Relaxed structures from a DFT study of one N2 molecule in hydrogenated amorphous silicon carbonitride (SiCN:H) with 21% H (modelled as Si46N32C26H28)

They can include metastable forms, forms that only their symmetry keeps from distorting, and reference structures, such as a clean host or a free molecule. Many lattices were held, and may come from another functional. Learned potentials proposed many of the starting structures, and made any amorphous part.

A cell of the film with one added N2 (26 C, 28 H, 34 N and 46 Si atoms), relaxed in r2SCAN+rVV10:
134
Lattice="11.2786 -0.0256 -0.1867 -0.0251 11.1966 0.0234 -0.1869 0.023 10.8884" pbc="T T T"
N 6.657 1.06 0.165
Si 1.966 2.673 0.235
Si 4.793 0.917 0.328
H 0.183 6.102 0.342
Si 3.585 5.778 0.441
Si 7.095 5.424 0.467
C 0.917 1.131 0.608
Si 0.49 4.677 0.647
H 2.435 8.059 0.623
C 3.477 7.742 0.798
H 1.608 0.315 0.892
Si 9.124 2.95 0.903
N 7.694 3.886 0.988
H 5.178 4.145 1.017
Si 6.998 8.329 1.007
N 7.736 9.928 0.982
C 2.325 4.372 1.118
C 5.273 5.249 1.092
H 10.608 10.353 1.332
N 10.467 3.968 1.398
N 7.824 6.821 1.371
Si 10.795 0.614 1.577
Si 7.575 0.196 1.85
H 4.652 1.112 1.779
H 7.14 3.598 1.793
C 9.017 1.357 1.928
N 5.832 8.529 2.246
H 2.656 1.241 2.394
Si 4.123 8.266 2.433
Si 2.674 3.862 2.834
Si 10.527 4.462 3.046
Si 5.226 5.473 2.982
C 2.783 2.017 3.141
Si 8.173 6.397 3.051
N 9.895 6.062 3.327
H 9.489 9.024 3.259
N 6.99 5.127 3.441
N 4.214 6.893 3.441
N 3.465 9.621 3.394
C 0.002 1.008 3.479
H 3.696 1.826 3.699
Si 9.619 1.756 3.68
C 1.027 4.105 3.743
N 4.123 4.341 3.678
C 6.813 10.802 3.663
Si 6.634 8.859 3.751
N 9.334 3.469 3.858
Si 1.211 2.226 4.066
C 10.101 8.998 4.173
Si 4.831 10.442 4.313
H 7.052 2.745 4.436
C 7.693 7.52 4.437
Si 10.633 7.185 4.467
Si 10.826 10.727 4.506
Si 7.798 4.002 4.552
N 0.953 6.832 5.005
Si 2.613 9.639 5.007
H 5.435 2.844 5.091
Si 4.376 7.413 5.073
C 5.458 8.907 5.106
C 9.482 0.704 5.207
H 5.983 1.214 5.344
Si 1.214 5.122 5.252
Si 7.769 0.031 5.352
H 10.577 3.659 5.385
Si 4.243 4.628 5.398
N 5.268 6.005 5.583
Si 8.885 8.407 5.551
C 3.714 11.147 5.568
C 1.03 10.409 5.664
N 1.388 2.085 5.767
Si 6.916 6.389 5.892
H 4.049 2.478 6.017
C 4.953 3.109 6.036
C 11.117 4.349 6.043
Si 2.123 0.614 6.114
N 6.663 1.094 6.093
N 2.742 5.011 6.091
N 9.861 7.038 6.115
C 2.996 8.129 6.067
C 7.915 4.867 6.287
C 7.99 9.748 6.5
Si 1.407 7.443 6.637
Si 9.74 5.346 6.75
Si 6.316 9.024 6.678
H 3.543 8.579 6.907
Si 9.849 1.012 7.034
Si 0.761 3.013 7.061
Si 5.957 2.17 7.261
N 6.821 7.466 7.276
Si 4.063 10.974 7.366
H 8.517 1.273 7.549
Si 0.69 10.241 7.545
N 1.169 6.081 7.663
N 5.164 9.73 7.695
N 10.83 2.185 7.791
N 0.722 8.568 7.767
N 10.327 10.704 7.805
C 2.245 0.163 7.947
Si 2.525 5.03 7.897
N 4.481 5.859 7.898
N 4.625 6.949 8.134
C 4.716 1.266 8.192
C 2.213 3.266 8.172
Si 7.79 4.389 8.232
Si 8.736 10.015 8.199
H -0.085 8.205 8.274
N 9.517 4.595 8.392
N 7.053 2.794 8.461
H 0.728 6.387 8.523
Si 3.041 1.715 8.749
H 5.396 9.611 8.67
H 5.214 0.79 9.033
Si 7.25 7.472 8.972
N 8.755 8.432 8.973
Si 10.274 3.182 9.102
H 1.664 3.502 9.093
H 3.415 8.806 9.237
N 7.691 11.078 9.214
H 6.003 5.574 9.301
H 2.784 6.901 9.308
C 7.085 5.655 9.473
C 2.728 5.856 9.623
Si 7.606 1.593 9.665
H 1.681 5.762 9.946
H 9.195 8.471 9.898
N 9.097 2.398 10.148
N 0.39 3.585 10.238
C 6.147 8.431 10.162
Si 4.293 8.813 10.425
H 0.445 0.906 10.455
N 3.252 1.884 10.493
Si 6.578 10.392 10.45
N 4.759 10.489 10.745

A cell of the film with one added N2 (26 C, 28 H, 34 N and 46 Si atoms), relaxed in r2SCAN+rVV10:
134
Lattice="10.6766 -0.1583 -0.1676 -0.1569 11.6929 0.0446 -0.16 0.0459 11.3852" pbc="T T T"
H 2.203 1.446 0.23
Si 6.577 5.17 0.175
H 1.856 7.641 0.191
Si 3.742 9.558 0.177
C 6.699 11.173 0.176
C 3.676 11.352 0.308
H 7.455 0.364 0.433
H 1.211 4.716 0.412
N 5.637 6.666 0.446
Si 4.713 2.992 0.496
H 1.417 11.104 0.777
H 7.007 3.1 1.337
H 10.505 6.978 1.257
C 9.466 7.331 1.253
C 6.183 3.829 1.355
Si 9.354 9.145 1.423
N 4.899 9.082 1.528
H 9.843 0.621 1.672
N 3.883 2.125 1.752
Si 6.158 10.323 1.799
H 8.902 6.702 1.938
Si 4.994 7.385 1.94
Si 3.963 0.4 2.009
H 2.612 8.034 1.958
Si 1.034 11.17 2.183
H 2.62 6.324 2.292
H 0.494 1.851 2.378
H 5.968 4.076 2.398
C 7.756 9.528 2.373
N 0.093 9.735 2.437
C 0.044 0.859 2.492
C 3.146 7.259 2.519
H 6.267 0.857 2.606
H 3.928 2.648 2.633
H 6.929 6.065 2.675
N 9.474 4.166 2.809
C 5.646 0.012 2.961
H 3.849 4.816 2.98
H 8.07 10.34 3.064
N 2.524 11.499 3.121
C 6.281 6.736 3.253
N 8.901 4.451 3.72
Si 7.391 8.261 3.695
H 1.422 4.335 3.787
Si 10.402 8.964 3.829
N 3.931 4.838 3.994
Si 10.265 0.401 4.072
H 8.546 1.924 4.074
N 9.064 7.87 4.235
H 0.96 8.38 4.205
N 8.684 0.963 4.384
Si 2.934 7.679 4.357
Si 5.232 5.844 4.649
H 1.421 1.984 4.65
N 9.997 10.396 4.654
H 6.237 1.989 4.773
Si 2.345 4.934 4.788
Si 2.964 11.182 4.798
N 6.466 9.128 4.883
Si 5.865 0.559 4.955
N 4.386 7.199 5.146
C 3.288 9.386 5.073
N 0.66 1.607 5.213
N 1.805 6.581 5.177
H 7.53 6.553 5.586
Si 4.922 8.722 5.574
N 4.261 0.498 5.69
Si 8.779 7.278 5.848
N 1.752 11.143 5.987
Si 8.636 0.846 6.11
H 9.435 3.012 6.118
H 2.103 2.983 6.177
C 2.492 3.984 6.343
Si 9.986 9.854 6.328
C 5.561 5.234 6.4
Si 7.008 9.706 6.447
C 6.919 11.606 6.469
Si 1.045 0.702 6.646
H 6.516 4.711 6.561
N 9.957 6.273 6.622
Si 0.872 7.077 6.565
N 0.649 8.809 6.577
Si 2.168 9.614 6.559
N 8.802 2.473 6.711
C 10.064 -0.121 6.934
C 8.556 8.839 6.917
Si 4.29 3.978 7.033
H 7.701 6.006 7.288
C 5.553 8.836 7.326
Si 4.13 1 7.478
N 4.968 2.493 7.652
Si 5.58 6.863 7.699
Si 2.058 4.732 8.041
C 2.195 1.007 8.159
C 1.456 6.474 8.235
C 7.344 6.518 8.178
Si 6.959 0.322 8.282
C 2.789 9.533 8.306
Si 8.928 2.72 8.419
Si 10.242 5.993 8.387
N 3.65 4.567 8.463
Si 8.247 8.049 8.596
Si 4.604 9.804 8.597
Si 9.85 -0.084 8.731
N 9.133 4.447 8.75
C 5.022 11.608 8.76
N 7.371 1.964 8.862
N 10.137 1.598 9.088
Si 1.944 11.024 9.081
N 8.084 11.066 9.118
Si 5.853 2.702 9.247
C 4.427 6.922 9.238
Si 2.615 7.761 9.184
N 1.264 3.849 9.274
Si 7.656 5.158 9.348
Si 1.151 2.135 9.387
C 9.809 7.484 9.506
N 0.322 10.68 9.487
C 6.064 4.409 9.835
Si 4.39 5.153 9.807
C 7.299 8.398 10.22
N 4.704 9.331 10.284
Si 5.55 7.845 10.443
Si 0.066 9.194 10.403
Si 5.12 0.223 10.628
N 5.093 1.964 10.626
Si 7.764 10.165 10.573
Si 1.901 3.892 10.944
C 1.917 8.524 10.896
N 1.641 2.201 11.023
N 7.965 5.647 10.977
Si 8.622 7.205 10.958
N 3.57 4.34 11.165
N 9.398 9.807 11.219

A cell of the film with one added N2 (26 C, 28 H, 34 N and 46 Si atoms), relaxed in r2SCAN+rVV10:
134
Lattice="10.6766 -0.1583 -0.1676 -0.1569 11.6929 0.0446 -0.16 0.0459 11.3852" pbc="T T T"
H 2.198 1.437 0.212
Si 6.575 5.158 0.154
H 1.855 7.63 0.17
Si 3.741 9.546 0.156
C 6.697 11.162 0.155
C 3.674 11.341 0.286
H 7.453 0.353 0.411
H 1.209 4.707 0.388
N 5.635 6.655 0.424
Si 4.71 2.98 0.474
H 1.415 11.093 0.756
H 10.507 6.968 1.233
C 9.467 7.318 1.232
H 7.004 3.088 1.316
C 6.18 3.817 1.333
Si 9.352 9.132 1.402
N 4.898 9.071 1.507
H 9.84 0.608 1.651
N 3.881 2.114 1.731
Si 6.157 10.311 1.778
H 8.905 6.687 1.917
Si 4.992 7.375 1.919
H 2.61 8.023 1.938
Si 3.961 0.389 1.988
Si 1.032 11.158 2.162
H 2.618 6.314 2.272
H 0.49 1.839 2.357
H 5.964 4.064 2.376
C 7.755 9.516 2.352
N 0.092 9.722 2.417
C 0.042 0.846 2.471
C 3.145 7.249 2.499
H 6.266 0.846 2.584
H 3.925 2.636 2.611
H 6.927 6.054 2.653
N 9.435 4.138 2.837
C 5.644 0.001 2.939
H 3.846 4.806 2.958
H 8.069 10.328 3.042
N 2.523 11.487 3.1
C 6.279 6.725 3.231
N 8.844 4.452 3.727
Si 7.39 8.249 3.674
H 1.417 4.328 3.768
Si 10.401 8.952 3.808
N 3.928 4.827 3.973
Si 10.263 0.389 4.051
H 8.542 1.909 4.052
N 9.062 7.858 4.214
H 0.959 8.368 4.184
Si 2.934 7.669 4.336
N 8.682 0.949 4.363
H 1.416 1.976 4.63
Si 5.231 5.833 4.628
N 9.997 10.384 4.633
H 6.236 1.977 4.752
Si 2.343 4.924 4.768
Si 2.963 11.172 4.777
Si 5.864 0.548 4.934
N 6.465 9.117 4.862
N 4.386 7.189 5.124
C 3.287 9.376 5.052
N 0.656 1.596 5.193
N 1.807 6.572 5.158
H 7.527 6.544 5.566
Si 4.921 8.711 5.553
N 4.26 0.487 5.669
Si 8.778 7.267 5.827
N 1.751 11.133 5.966
Si 8.634 0.834 6.09
H 9.443 2.993 6.099
H 2.102 2.971 6.155
C 2.491 3.973 6.321
Si 9.985 9.842 6.307
C 5.56 5.223 6.379
Si 7.007 9.694 6.427
C 6.918 11.594 6.448
H 6.515 4.7 6.54
Si 0.871 7.067 6.544
Si 2.167 9.603 6.538
Si 1.043 0.691 6.626
N 9.956 6.262 6.601
N 0.648 8.798 6.557
N 8.801 2.461 6.689
C 8.555 8.827 6.896
Si 4.289 3.967 7.011
C 9.906 11.56 6.958
H 7.7 5.994 7.267
C 5.552 8.825 7.305
Si 4.128 0.989 7.457
N 4.966 2.482 7.631
Si 5.579 6.852 7.677
Si 2.057 4.721 8.019
C 2.193 0.996 8.138
C 1.455 6.463 8.214
C 7.342 6.506 8.157
Si 6.957 0.311 8.261
C 2.788 9.522 8.285
Si 8.927 2.708 8.398
N 3.649 4.556 8.441
Si 10.24 5.981 8.366
Si 8.245 8.037 8.575
Si 4.602 9.793 8.576
Si 9.849 -0.096 8.71
N 9.131 4.436 8.729
C 5.021 11.597 8.739
N 7.369 1.953 8.84
N 10.135 1.587 9.066
Si 1.943 11.013 9.062
N 8.083 11.054 9.098
Si 5.851 2.691 9.226
C 4.426 6.91 9.216
Si 2.614 7.75 9.163
N 1.262 3.838 9.251
Si 7.655 5.146 9.327
Si 1.149 2.124 9.366
C 9.808 7.473 9.485
N 0.321 10.668 9.467
C 6.062 4.398 9.814
Si 4.389 5.142 9.785
C 7.298 8.386 10.199
N 4.703 9.319 10.263
Si 5.549 7.833 10.422
Si 0.065 9.182 10.383
Si 5.118 0.211 10.607
N 5.091 1.953 10.605
Si 7.763 10.153 10.552
Si 1.898 3.882 10.922
Si 8.621 7.193 10.937
C 1.916 8.513 10.875
N 1.638 2.192 11.002
N 7.963 5.635 10.957
N 3.568 4.329 11.143
N 9.396 9.794 11.199

A cell of the film with one added N2 (26 C, 28 H, 34 N and 46 Si atoms), relaxed in r2SCAN+rVV10:
134
Lattice="10.6766 -0.1583 -0.1676 -0.1569 11.6929 0.0446 -0.16 0.0459 11.3852" pbc="T T T"
H 2.248 1.534 0.227
Si 6.572 5.168 0.193
H 1.898 7.636 0.21
Si 3.775 9.544 0.179
C 6.731 11.182 0.19
C 3.69 11.331 0.28
H 7.489 0.374 0.435
H 1.212 4.787 0.364
Si 4.703 2.991 0.458
N 5.635 6.668 0.466
H 1.437 11.121 0.802
H 10.544 6.997 1.269
C 9.496 7.321 1.284
H 6.974 3.103 1.395
C 6.148 3.829 1.363
N 4.944 9.105 1.526
Si 9.375 9.138 1.452
N 3.795 2.076 1.604
H 9.859 0.629 1.711
Si 6.195 10.339 1.806
Si 3.967 0.38 1.989
H 8.963 6.677 1.981
Si 4.999 7.418 1.957
H 2.659 8.228 2.027
Si 1.048 11.18 2.208
H 3.326 2.651 2.293
H 2.565 6.494 2.264
H 0.505 1.865 2.41
H 5.894 4.099 2.39
C 7.781 9.541 2.396
C 0.063 0.869 2.528
C 3.141 7.385 2.536
N 0.106 9.747 2.468
H 6.28 0.878 2.646
H 6.923 6.088 2.714
C 5.663 0.015 2.962
H 3.81 4.817 2.986
H 8.103 10.358 3.078
N 2.551 11.501 3.132
C 6.28 6.778 3.277
Si 7.404 8.286 3.723
H 1.344 4.402 3.825
N 3.808 5.145 3.945
Si 10.409 8.989 3.862
Si 10.283 0.417 4.109
H 8.567 1.94 4.121
N 4.685 2.854 4.177
N 9.074 7.887 4.264
H 0.97 8.437 4.269
N 8.7 0.972 4.417
N 3.704 2.371 4.409
Si 2.956 7.706 4.391
H 1.438 1.99 4.696
Si 5.213 5.914 4.657
N 9.998 10.415 4.69
Si 2.282 5.035 4.799
Si 2.997 11.173 4.816
H 6.355 1.843 4.902
N 6.483 9.156 4.917
Si 5.947 0.432 5.025
C 3.297 9.4 5.102
N 1.782 6.658 5.207
N 4.387 7.239 5.237
N 0.666 1.629 5.253
H 7.554 6.548 5.603
Si 4.934 8.765 5.62
N 4.358 0.349 5.776
Si 8.799 7.279 5.872
N 1.773 11.171 5.991
Si 8.671 0.845 6.146
H 9.473 2.997 6.135
H 2.044 3.063 6.188
C 2.487 4.045 6.335
C 5.572 5.223 6.38
Si 10.001 9.868 6.364
H 6.529 4.7 6.524
Si 7.046 9.687 6.496
C 6.988 11.564 6.524
Si 0.878 7.126 6.61
N 0.665 8.85 6.636
Si 2.188 9.649 6.592
Si 1.071 0.713 6.676
N 8.82 2.481 6.727
N 9.98 6.284 6.653
C 10.097 -0.115 6.973
Si 4.292 3.985 7.033
C 8.586 8.827 6.951
H 7.72 5.995 7.309
C 5.585 8.841 7.36
Si 4.174 0.974 7.511
N 4.979 2.494 7.646
Si 5.594 6.865 7.703
Si 2.073 4.771 8.034
C 2.227 1.013 8.187
C 7.355 6.513 8.193
Si 7.002 0.312 8.318
C 1.479 6.505 8.262
C 2.819 9.558 8.335
Si 8.948 2.727 8.434
Si 10.264 5.993 8.418
N 3.66 4.57 8.463
Si 8.27 8.036 8.626
Si 4.635 9.808 8.618
Si 9.886 -0.08 8.767
N 9.146 4.452 8.775
C 5.067 11.606 8.788
N 7.394 1.965 8.872
N 10.155 1.609 9.099
Si 1.985 11.044 9.15
Si 5.872 2.702 9.241
N 1.262 3.872 9.245
C 4.448 6.923 9.244
Si 2.642 7.778 9.201
N 8.125 11.066 9.158
Si 1.166 2.156 9.383
Si 7.666 5.159 9.37
C 9.83 7.475 9.541
N 0.355 10.689 9.532
C 6.071 4.408 9.842
Si 4.403 5.158 9.804
C 7.324 8.391 10.249
N 4.738 9.319 10.293
Si 0.093 9.193 10.431
Si 5.575 7.835 10.457
Si 5.152 0.218 10.635
N 5.117 1.959 10.617
Si 7.794 10.158 10.6
Si 1.889 3.932 10.914
C 1.949 8.521 10.914
N 1.607 2.247 11.029
N 7.964 5.644 11.004
Si 8.642 7.197 10.992
N 3.565 4.349 11.153
N 9.422 9.794 11.249

A cell of the film with one added N2 (26 C, 28 H, 34 N and 46 Si atoms), relaxed in r2SCAN+rVV10:
134
Lattice="10.6766 -0.1583 -0.1676 -0.1569 11.6929 0.0446 -0.16 0.0459 11.3852" pbc="T T T"
Si 6.516 5.157 0.202
H 1.794 7.627 0.218
Si 3.679 9.544 0.203
C 6.636 11.16 0.202
H 2.142 1.432 0.257
C 3.613 11.338 0.334
H 1.149 4.701 0.438
H 7.391 0.351 0.459
Si 4.652 2.978 0.522
N 5.576 6.653 0.473
H 1.353 11.094 0.803
H 10.438 6.963 1.289
C 9.401 7.32 1.279
H 6.944 3.09 1.374
C 6.119 3.818 1.383
Si 9.29 9.133 1.449
N 4.836 9.069 1.554
H 9.78 0.608 1.699
N 3.821 2.112 1.779
Si 6.095 10.31 1.826
Si 3.9 0.387 2.036
H 8.834 6.691 1.961
Si 4.931 7.373 1.967
H 2.55 8.018 1.985
Si 0.971 11.158 2.21
H 2.559 6.308 2.319
H 0.431 1.839 2.406
H 5.898 4.068 2.423
C 7.693 9.518 2.4
C -0.019 0.847 2.52
C 3.084 7.244 2.546
N 0.03 9.722 2.463
H 6.203 0.844 2.634
H 3.867 2.634 2.66
H 6.864 6.055 2.698
C 5.582 -0.001 2.988
H 3.792 4.798 3.007
H 8.006 10.331 3.09
N 2.461 11.486 3.148
C 6.219 6.725 3.279
N 9.414 4.716 3.454
Si 7.328 8.251 3.721
H 1.373 4.305 3.811
N 8.504 4.224 3.868
Si 10.341 8.95 3.854
N 3.873 4.822 4.021
Si 10.201 0.387 4.099
H 8.467 1.901 4.1
H 0.896 8.361 4.228
N 8.999 7.861 4.264
N 8.619 0.942 4.412
Si 2.872 7.662 4.383
H 1.353 1.977 4.68
Si 5.172 5.83 4.676
N 9.939 10.382 4.681
H 6.175 1.974 4.802
Si 2.286 4.915 4.813
Si 2.901 11.167 4.825
N 6.402 9.114 4.91
Si 5.802 0.545 4.982
C 3.224 9.371 5.099
N 0.595 1.593 5.242
N 1.743 6.562 5.201
N 4.324 7.184 5.173
H 7.476 6.53 5.609
Si 4.858 8.707 5.601
N 4.198 0.483 5.717
Si 8.718 7.268 5.876
N 1.69 11.128 6.015
Si 8.572 0.828 6.138
H 2.046 2.965 6.206
H 9.404 2.971 6.154
C 2.432 3.968 6.37
C 5.5 5.221 6.428
Si 9.925 9.839 6.354
Si 6.944 9.692 6.475
C 6.855 11.591 6.497
H 6.455 4.697 6.588
N 9.895 6.258 6.647
Si 0.811 7.06 6.588
N 0.587 8.792 6.602
Si 2.105 9.598 6.585
Si 0.983 0.687 6.674
N 8.744 2.456 6.738
C 8.493 8.825 6.944
C 9.845 11.555 7.007
Si 4.229 3.965 7.06
H 7.64 5.992 7.315
C 5.49 8.822 7.353
Si 4.067 0.986 7.505
N 4.906 2.479 7.679
Si 5.518 6.849 7.726
Si 1.997 4.716 8.067
C 2.132 0.993 8.186
C 7.282 6.504 8.204
Si 6.896 0.308 8.309
C 1.394 6.459 8.26
C 2.726 9.518 8.332
Si 8.866 2.704 8.446
Si 10.18 5.979 8.413
N 3.588 4.553 8.49
Si 8.184 8.035 8.623
Si 4.541 9.79 8.624
Si 9.788 -0.099 8.758
N 9.071 4.433 8.776
C 4.959 11.594 8.787
N 7.309 1.95 8.887
N 10.075 1.583 9.116
Si 1.882 11.009 9.109
N 8.022 11.052 9.145
Si 2.553 7.746 9.211
Si 5.791 2.688 9.274
N 1.202 3.834 9.3
C 4.365 6.907 9.265
Si 1.089 2.12 9.415
Si 7.595 5.144 9.375
C 9.747 7.471 9.532
N 0.26 10.665 9.514
Si 4.329 5.139 9.834
C 6.002 4.396 9.862
C 7.237 8.384 10.246
N 4.642 9.317 10.311
Si 0.004 9.18 10.431
Si 5.488 7.831 10.47
Si 7.701 10.151 10.6
Si 5.056 0.209 10.654
N 5.031 1.95 10.653
C 1.855 8.51 10.923
Si 1.839 3.877 10.97
N 7.904 5.632 11.004
Si 8.56 7.192 10.984
N 1.578 2.187 11.051
N 3.508 4.326 11.191
N 9.335 9.795 11.246

A cell of the film with one added N2 (26 C, 28 H, 34 N and 46 Si atoms), relaxed in r2SCAN+rVV10:
134
Lattice="11.1336 0.1343 0.0898 0.134 11.1444 -0.0813 0.0886 -0.0813 11.3627" pbc="T T T"
H 3.19 3.079 0.095
N 1.737 5.292 0.067
C 9.512 6.227 0.147
H 4.348 6.591 0.236
H 1.141 1.542 0.292
H 10.219 5.425 0.388
Si 7.748 5.878 0.418
H 8.551 1.411 0.517
C 10.942 10.077 0.487
C 4.794 10.605 0.478
Si 1.547 10.287 0.615
N 6.975 7.397 0.844
C 1.63 0.912 1.046
Si 3.493 1.015 1.006
Si 6.24 3.467 1.024
C 9.686 7.508 1.011
C 8.224 10.197 1.039
Si 6.656 11.136 1.123
Si 4.094 8.831 1.264
N 7.588 4.502 1.487
N 6.414 1.801 1.563
Si 8.01 8.493 1.637
Si 9.832 10.55 1.838
H 4.957 5.324 1.866
H 1.023 6.17 1.96
C 2.45 9.396 2.005
H 3.955 3.922 2.167
C 4.993 4.273 2.204
N 10.247 0.927 2.583
Si 10.11 7.221 2.688
N 6.305 10.835 2.725
Si 0.907 1.218 2.754
C 3.762 1.255 2.818
N 0.496 6.334 2.814
N 4.811 8.206 2.752
Si 5.547 1.225 3.001
Si 8.412 4.588 3.085
N 10.451 9.073 3.132
N 1.653 2.966 3.228
N 9.874 3.72 3.192
Si 3.234 10.681 3.33
N 8.819 6.25 3.394
Si 1.12 9.242 3.398
Si 5.864 9.429 3.47
C 7.539 8.638 3.63
Si 9.669 2.04 3.71
C 1.468 10.966 3.891
Si 5.527 4.528 4.044
Si 3.089 2.468 4.13
Si 0.308 3.731 4.097
N 3.018 6.125 4.084
H 10.066 9.297 4.062
H 8.142 9.442 4.067
Si 4.324 7.262 4.183
Si 1.366 6.525 4.262
Si 7.595 6.981 4.429
C 5.839 6.307 4.495
C 4.52 10.174 4.532
N 5.75 1.527 4.642
C 7.246 3.946 4.563
N 11.03 2.313 4.771
N 1.273 8.184 4.768
N 8.659 1.426 5.019
C 4.211 3.765 5.208
Si 7.143 2.195 5.307
C 0.93 5.109 5.433
Si 4.517 0.625 5.507
N 2.902 1.389 5.517
Si 2.906 5.029 5.476
H 5.787 6.15 5.587
Si 1.469 0.345 5.714
H 10.053 4.372 6.037
N 8.2 6.458 6.01
C 3.898 7.927 6.037
Si 9.998 2.002 6.08
H 6.416 8.885 6.116
Si 4.995 9.373 6.117
Si 7.79 4.753 6.245
Si 2.131 8.504 6.285
C 9.373 3.722 6.603
N 11.173 0.901 6.733
H 4.201 7.112 6.702
N 2.239 10.19 6.656
H 3.154 5.59 6.825
H 7.851 7.005 6.8
H 10.137 9.374 6.928
N 6.486 2.159 6.95
Si 5.287 3.45 7.022
C 5.022 11.007 7.036
Si 0.548 5.81 7.392
N 6.452 4.695 7.474
H 8.823 11.192 7.485
C 1.062 7.669 7.626
Si 6.309 0.728 7.946
Si 3.341 10.851 7.88
H 2.441 2.046 8.071
H 1.572 4.978 8.075
Si 10.805 9.084 8.232
Si 0.358 0.848 8.32
C 8.033 0.238 8.431
Si 9.777 3.863 8.354
N 4.382 3.141 8.465
N 10.271 5.529 8.539
H 1.722 7.561 8.51
C 2.161 1.133 8.6
H 3.59 3.767 8.611
N 10.445 2.309 8.822
N 3.932 9.784 9.096
N 11.117 10.649 9.062
N 8.332 3.515 9.218
Si 6.918 4.488 9.261
Si 8.813 1.85 9.403
C 9.613 8.339 9.48
N 5.632 0.866 9.582
Si 9.259 6.525 9.635
Si 8.336 9.839 9.643
H 2.365 1.31 9.66
H 3.225 9.386 9.71
C 7.348 6.122 9.929
N 6.672 9.243 9.933
Si 4.967 2.415 9.967
Si 5.278 10.381 10.05
H 3.773 7.597 10.376
N 2.396 4.881 10.534
Si 10.111 10.878 10.544
N 6.054 3.599 10.601
Si 6.352 7.627 10.63
H 0.813 7.531 10.699
H 2.283 9.776 10.738
C 9.37 1.435 11.085
Si 10.667 8.357 11.14
N 3.837 2.185 11.216
C 4.518 7.522 11.175
H 10.081 2.218 11.36

A cell of the film with one added N2 (26 C, 28 H, 34 N and 46 Si atoms), relaxed in r2SCAN+rVV10:
134
Lattice="11.1336 0.1343 0.0898 0.134 11.1444 -0.0813 0.0886 -0.0813 11.3627" pbc="T T T"
H 10.129 2.365 0.103
H 3.115 3.139 0.088
C 9.489 6.212 0.126
H 4.254 6.58 0.227
H 1.072 1.585 0.399
H 10.215 5.425 0.358
Si 7.726 5.838 0.366
C 10.965 10.061 0.484
C 4.724 10.62 0.478
H 8.732 1.379 0.586
Si 1.543 10.336 0.676
N 6.902 7.317 0.806
C 8.129 10.112 0.801
Si 3.439 1.067 1.028
Si 6.226 3.452 1.002
C 9.638 7.497 0.993
C 1.574 0.96 1.147
Si 6.58 11.123 1.06
Si 4.045 8.829 1.244
N 6.4 1.784 1.524
N 7.583 4.474 1.457
Si 7.936 8.424 1.548
Si 9.807 10.5 1.785
H 4.965 5.315 1.85
H 1.044 6.235 1.941
C 2.432 9.4 2.031
H 3.951 3.924 2.162
C 4.993 4.266 2.194
N 10.158 0.843 2.609
Si 10.089 7.203 2.663
N 4.778 8.2 2.72
N 6.375 10.829 2.695
C 3.781 1.25 2.829
N 0.482 6.318 2.787
Si 0.846 1.233 2.889
Si 5.571 1.209 2.99
Si 8.401 4.578 3.049
N 9.869 3.716 3.14
N 10.419 9.067 3.087
N 1.713 3.007 3.269
Si 3.231 10.681 3.333
N 8.817 6.228 3.378
Si 1.096 9.241 3.405
Si 5.852 9.418 3.41
C 7.513 8.592 3.481
Si 9.601 2.04 3.645
H 8.14 9.404 3.82
C 1.47 10.947 3.927
Si 5.524 4.533 4.032
H 10.033 9.294 4.015
Si 0.32 3.738 4.057
N 2.997 6.116 4.062
Si 3.128 2.468 4.151
Si 4.298 7.258 4.154
Si 1.344 6.514 4.252
Si 7.58 6.976 4.377
C 7.243 3.954 4.547
C 5.822 6.317 4.469
C 4.548 10.163 4.51
N 5.777 1.508 4.633
N 11.036 2.261 4.625
N 1.224 8.17 4.769
N 8.659 1.501 5.011
C 4.225 3.769 5.213
Si 7.132 2.215 5.321
C 0.92 5.101 5.427
Si 4.566 0.597 5.516
N 2.948 1.366 5.528
Si 2.897 5.021 5.458
H 5.782 6.165 5.563
N 8.909 9.888 5.636
Si 1.518 0.327 5.734
Si 10.038 2.029 6.009
N 8.192 6.482 5.969
C 3.85 7.907 6.003
H 10.107 4.42 6.052
H 6.335 8.707 6.056
Si 4.975 9.324 6.095
N 7.963 10.243 6.108
Si 7.814 4.765 6.211
Si 2.102 8.488 6.286
N 0.089 0.846 6.616
C 9.421 3.737 6.572
H 4.16 7.089 6.659
N 2.246 10.171 6.662
H 3.132 5.579 6.811
H 7.816 7.013 6.759
N 6.467 2.14 6.963
Si 5.291 3.457 7.017
H 10.283 9.382 6.998
C 5.065 10.945 7.04
N 6.483 4.686 7.444
Si 0.554 5.816 7.416
C 1.09 7.658 7.67
Si 3.362 10.832 7.874
H 8.906 11.173 7.915
Si 6.324 0.719 8.009
H 2.543 2.063 8.056
H 1.565 4.958 8.098
Si 0.409 0.912 8.295
Si 9.789 3.875 8.341
Si 10.861 9.095 8.313
N 4.373 3.205 8.464
N 10.256 5.556 8.517
H 1.802 7.522 8.507
C 2.217 1.157 8.564
H 3.586 3.843 8.584
C 8.008 0.331 8.726
N 10.469 2.338 8.83
N 11.255 10.689 9.048
N 3.889 9.745 9.095
N 8.361 3.549 9.24
Si 6.925 4.484 9.237
Si 8.857 1.907 9.516
N 5.506 0.867 9.579
H 2.4 1.31 9.633
Si 9.251 6.551 9.626
C 9.637 8.38 9.56
H 3.157 9.371 9.694
C 7.331 6.126 9.884
Si 4.912 2.434 9.966
N 6.624 9.23 9.962
Si 8.368 9.883 10.032
Si 5.226 10.36 10.051
H 3.7 7.592 10.362
Si 10.298 10.952 10.501
N 6.053 3.582 10.581
Si 6.287 7.602 10.595
H 0.85 7.46 10.794
H 2.313 9.903 10.792
C 9.535 1.49 11.151
N 3.772 2.241 11.225
C 4.448 7.506 11.157
Si 10.703 8.33 11.161
